Relaxed structures from a DFT study of HF adsorbed on bare Ir(111)

They can include metastable forms and reference structures, such as a clean host or a free molecule. Learned potentials proposed many of the starting structures, and made any amorphous part.

A slab (FHIr64), relaxed in r2SCAN+rVV10 with the first 32 atoms held:
66
Lattice="10.8437 0 0 -5.4218 9.3909 0 0 0 24" pbc="T T F"
Ir 0 1.565 5
Ir 2.711 1.565 5
Ir 5.422 1.565 5
Ir 8.133 1.565 5
Ir -1.355 3.913 5
Ir 1.355 3.913 5
Ir 4.066 3.913 5
Ir 6.777 3.913 5
Ir -2.711 6.261 5
Ir 0 6.261 5
Ir 2.711 6.261 5
Ir 5.422 6.261 5
Ir -4.066 8.608 5
Ir -1.355 8.608 5
Ir 1.355 8.608 5
Ir 4.066 8.608 5
Ir 1.355 0.783 7.213
Ir 4.066 0.783 7.213
Ir 6.777 0.783 7.213
Ir 9.488 0.783 7.213
Ir 0 3.13 7.213
Ir 2.711 3.13 7.213
Ir 5.422 3.13 7.213
Ir 8.133 3.13 7.213
Ir -1.355 5.478 7.213
Ir 1.355 5.478 7.213
Ir 4.066 5.478 7.213
Ir 6.777 5.478 7.213
Ir -2.711 7.826 7.213
Ir 0 7.826 7.213
Ir 2.711 7.826 7.213
Ir 5.422 7.826 7.213
Ir -1.35 2.343 9.39
Ir 1.361 2.343 9.389
Ir 4.072 2.345 9.393
Ir 6.783 2.345 9.393
Ir -2.704 4.692 9.393
Ir 0.006 4.692 9.398
Ir 2.716 4.693 9.393
Ir 5.427 4.692 9.393
Ir -4.061 7.04 9.392
Ir -1.348 7.039 9.397
Ir 1.36 7.04 9.397
Ir 4.072 7.04 9.391
Ir -5.416 9.389 9.393
Ir -2.706 9.389 9.392
Ir 0.006 9.388 9.393
Ir 2.718 9.389 9.391
Ir 0.006 1.562 11.565
Ir 2.715 1.564 11.564
Ir 5.427 1.563 11.564
Ir 8.139 1.563 11.564
Ir -1.354 3.907 11.565
Ir 1.365 3.905 11.567
Ir 4.071 3.91 11.565
Ir 6.783 3.91 11.565
Ir -2.71 6.257 11.563
Ir 0.003 6.264 11.571
Ir 2.722 6.258 11.563
Ir 5.427 6.259 11.564
Ir -4.061 8.606 11.564
Ir -1.351 8.61 11.563
Ir 1.362 8.61 11.562
Ir 4.072 8.605 11.564
H 0.387 5.106 13.989
F 0.105 5.941 14.294

A slab (FHIr64), relaxed in r2SCAN+rVV10 with the first 32 atoms held:
66
Lattice="10.8437 0 0 -5.4218 9.3909 0 0 0 24" pbc="T T F"
Ir 0 1.565 5
Ir 2.711 1.565 5
Ir 5.422 1.565 5
Ir 8.133 1.565 5
Ir -1.355 3.913 5
Ir 1.355 3.913 5
Ir 4.066 3.913 5
Ir 6.777 3.913 5
Ir -2.711 6.261 5
Ir 0 6.261 5
Ir 2.711 6.261 5
Ir 5.422 6.261 5
Ir -4.066 8.608 5
Ir -1.355 8.608 5
Ir 1.355 8.608 5
Ir 4.066 8.608 5
Ir 1.355 0.783 7.213
Ir 4.066 0.783 7.213
Ir 6.777 0.783 7.213
Ir 9.488 0.783 7.213
Ir 0 3.13 7.213
Ir 2.711 3.13 7.213
Ir 5.422 3.13 7.213
Ir 8.133 3.13 7.213
Ir -1.355 5.478 7.213
Ir 1.355 5.478 7.213
Ir 4.066 5.478 7.213
Ir 6.777 5.478 7.213
Ir -2.711 7.826 7.213
Ir 0 7.826 7.213
Ir 2.711 7.826 7.213
Ir 5.422 7.826 7.213
Ir -1.35 2.343 9.391
Ir 1.361 2.345 9.392
Ir 4.072 2.345 9.393
Ir 6.783 2.345 9.393
Ir -2.705 4.692 9.392
Ir 0.005 4.694 9.398
Ir 2.716 4.693 9.392
Ir 5.427 4.692 9.392
Ir -4.062 7.04 9.392
Ir -1.348 7.039 9.397
Ir 1.361 7.04 9.398
Ir 4.074 7.041 9.388
Ir -5.417 9.387 9.393
Ir -2.706 9.388 9.392
Ir 0.006 9.387 9.393
Ir 2.718 9.388 9.39
Ir 0.005 1.562 11.564
Ir 2.715 1.562 11.564
Ir 5.427 1.562 11.564
Ir 8.137 1.562 11.564
Ir -1.354 3.906 11.562
Ir 1.364 3.905 11.563
Ir 4.071 3.911 11.565
Ir 6.782 3.91 11.564
Ir -2.711 6.256 11.563
Ir -0.001 6.256 11.571
Ir 2.722 6.257 11.567
Ir 5.425 6.258 11.563
Ir -4.061 8.605 11.564
Ir -1.353 8.61 11.563
Ir 1.362 8.61 11.564
Ir 4.072 8.605 11.564
H 1.173 6.582 14.012
F 0.311 6.348 14.281

A slab (FHIr64), relaxed in r2SCAN+rVV10 with the first 32 atoms held:
66
Lattice="10.8437 0 0 -5.4218 9.3909 0 0 0 24" pbc="T T F"
Ir 0 1.565 5
Ir 2.711 1.565 5
Ir 5.422 1.565 5
Ir 8.133 1.565 5
Ir -1.355 3.913 5
Ir 1.355 3.913 5
Ir 4.066 3.913 5
Ir 6.777 3.913 5
Ir -2.711 6.261 5
Ir 0 6.261 5
Ir 2.711 6.261 5
Ir 5.422 6.261 5
Ir -4.066 8.608 5
Ir -1.355 8.608 5
Ir 1.355 8.608 5
Ir 4.066 8.608 5
Ir 1.355 0.783 7.213
Ir 4.066 0.783 7.213
Ir 6.777 0.783 7.213
Ir 9.488 0.783 7.213
Ir 0 3.13 7.213
Ir 2.711 3.13 7.213
Ir 5.422 3.13 7.213
Ir 8.133 3.13 7.213
Ir -1.355 5.478 7.213
Ir 1.355 5.478 7.213
Ir 4.066 5.478 7.213
Ir 6.777 5.478 7.213
Ir -2.711 7.826 7.213
Ir 0 7.826 7.213
Ir 2.711 7.826 7.213
Ir 5.422 7.826 7.213
Ir -1.35 2.344 9.391
Ir 1.361 2.343 9.389
Ir 4.072 2.345 9.393
Ir 6.783 2.345 9.393
Ir -2.705 4.692 9.393
Ir 0.006 4.693 9.398
Ir 2.716 4.693 9.393
Ir 5.427 4.692 9.393
Ir -4.062 7.04 9.392
Ir -1.347 7.039 9.398
Ir 1.361 7.04 9.397
Ir 4.073 7.041 9.389
Ir -5.416 9.388 9.393
Ir -2.706 9.389 9.392
Ir 0.006 9.387 9.393
Ir 2.717 9.388 9.391
Ir 0.005 1.563 11.564
Ir 2.715 1.563 11.563
Ir 5.427 1.562 11.564
Ir 8.138 1.562 11.564
Ir -1.353 3.906 11.563
Ir 1.365 3.905 11.565
Ir 4.071 3.91 11.566
Ir 6.782 3.91 11.564
Ir -2.711 6.257 11.563
Ir -0.002 6.261 11.571
Ir 2.722 6.256 11.565
Ir 5.426 6.258 11.563
Ir -4.061 8.605 11.564
Ir -1.352 8.61 11.563
Ir 1.362 8.61 11.563
Ir 4.071 8.605 11.564
H 1.095 5.718 14.001
F 0.301 6.118 14.283

A slab (FHIr64), relaxed in rev-vdW-DF2 with the first 32 atoms held:
66
Lattice="10.9141 0 0 -5.4571 9.4519 0 0 0 24.156" pbc="T T F"
Ir 0 1.575 5.033
Ir 2.729 1.575 5.033
Ir 5.457 1.575 5.033
Ir 8.186 1.575 5.033
Ir -1.364 3.938 5.033
Ir 1.364 3.938 5.033
Ir 4.092 3.938 5.033
Ir 6.821 3.938 5.033
Ir -2.729 6.302 5.033
Ir 0 6.302 5.033
Ir 2.729 6.302 5.033
Ir 5.457 6.302 5.033
Ir -4.092 8.664 5.033
Ir -1.364 8.664 5.033
Ir 1.364 8.664 5.033
Ir 4.092 8.664 5.033
Ir 1.364 0.788 7.26
Ir 4.092 0.788 7.26
Ir 6.821 0.788 7.26
Ir 9.55 0.788 7.26
Ir 0 3.15 7.26
Ir 2.729 3.15 7.26
Ir 5.457 3.15 7.26
Ir 8.186 3.15 7.26
Ir -1.364 5.514 7.26
Ir 1.364 5.514 7.26
Ir 4.092 5.514 7.26
Ir 6.821 5.514 7.26
Ir -2.729 7.877 7.26
Ir 0 7.877 7.26
Ir 2.729 7.877 7.26
Ir 5.457 7.877 7.26
Ir -1.36 2.36 9.454
Ir 1.369 2.36 9.454
Ir 4.098 2.36 9.454
Ir 6.826 2.36 9.454
Ir -2.724 4.724 9.454
Ir 0.005 4.723 9.453
Ir 2.733 4.724 9.454
Ir 5.462 4.723 9.453
Ir -4.088 7.086 9.454
Ir -1.359 7.087 9.454
Ir 1.369 7.087 9.454
Ir 4.097 7.086 9.454
Ir -5.453 9.449 9.454
Ir -2.724 9.45 9.452
Ir 0.005 9.449 9.454
Ir 2.733 9.449 9.452
Ir 0.004 1.573 11.64
Ir 2.732 1.573 11.639
Ir 5.461 1.574 11.64
Ir 8.189 1.573 11.639
Ir -1.36 3.936 11.639
Ir 1.368 3.936 11.639
Ir 4.097 3.936 11.639
Ir 6.825 3.936 11.639
Ir -2.726 6.299 11.64
Ir 0.004 6.296 11.641
Ir 2.733 6.299 11.64
Ir 5.461 6.299 11.639
Ir -4.089 8.662 11.639
Ir -1.363 8.664 11.641
Ir 1.371 8.664 11.641
Ir 4.096 8.662 11.639
H -0.012 7.889 13.935
F -0.002 7.869 14.881

A slab (FHIr64), relaxed in vdW-DF2 with the first 32 atoms held:
66
Lattice="11.2731 0 0 -5.6365 9.7628 0 0 0 24.9504" pbc="T T F"
Ir 0 1.627 5.198
Ir 2.818 1.627 5.198
Ir 5.637 1.627 5.198
Ir 8.455 1.627 5.198
Ir -1.409 4.068 5.198
Ir 1.409 4.068 5.198
Ir 4.227 4.068 5.198
Ir 7.045 4.068 5.198
Ir -2.818 6.509 5.198
Ir 0 6.509 5.198
Ir 2.818 6.509 5.198
Ir 5.637 6.509 5.198
Ir -4.227 8.949 5.198
Ir -1.409 8.949 5.198
Ir 1.409 8.949 5.198
Ir 4.227 8.949 5.198
Ir 1.409 0.814 7.499
Ir 4.227 0.814 7.499
Ir 7.045 0.814 7.499
Ir 9.864 0.814 7.499
Ir 0 3.254 7.499
Ir 2.818 3.254 7.499
Ir 5.637 3.254 7.499
Ir 8.455 3.254 7.499
Ir -1.409 5.695 7.499
Ir 1.409 5.695 7.499
Ir 4.227 5.695 7.499
Ir 7.045 5.695 7.499
Ir -2.818 8.136 7.499
Ir 0 8.136 7.499
Ir 2.818 8.136 7.499
Ir 5.637 8.136 7.499
Ir 2.819 0 9.758
Ir 8.457 -0.001 9.758
Ir -1.408 2.44 9.761
Ir 1.411 2.44 9.761
Ir 4.229 2.439 9.76
Ir 7.047 2.439 9.76
Ir -2.817 4.881 9.76
Ir 0.002 4.88 9.758
Ir 2.82 4.881 9.76
Ir 5.638 4.88 9.759
Ir -4.225 7.321 9.76
Ir -1.407 7.322 9.761
Ir 1.41 7.322 9.761
Ir 4.229 7.321 9.76
Ir -5.635 9.762 9.76
Ir 0.001 9.761 9.761
Ir 0.002 1.626 12.022
Ir 2.821 1.625 12.021
Ir 5.639 1.627 12.022
Ir 8.457 1.625 12.021
Ir -1.406 4.067 12.021
Ir 1.411 4.067 12.021
Ir 4.23 4.066 12.021
Ir 7.048 4.067 12.021
Ir -2.817 6.507 12.022
Ir 0.002 6.504 12.023
Ir 2.821 6.507 12.022
Ir 5.639 6.507 12.021
Ir -4.225 8.948 12.021
Ir -1.41 8.95 12.023
Ir 1.414 8.949 12.023
Ir 4.229 8.948 12.021
H -0.021 8.148 14.483
F -0.017 8.13 15.425
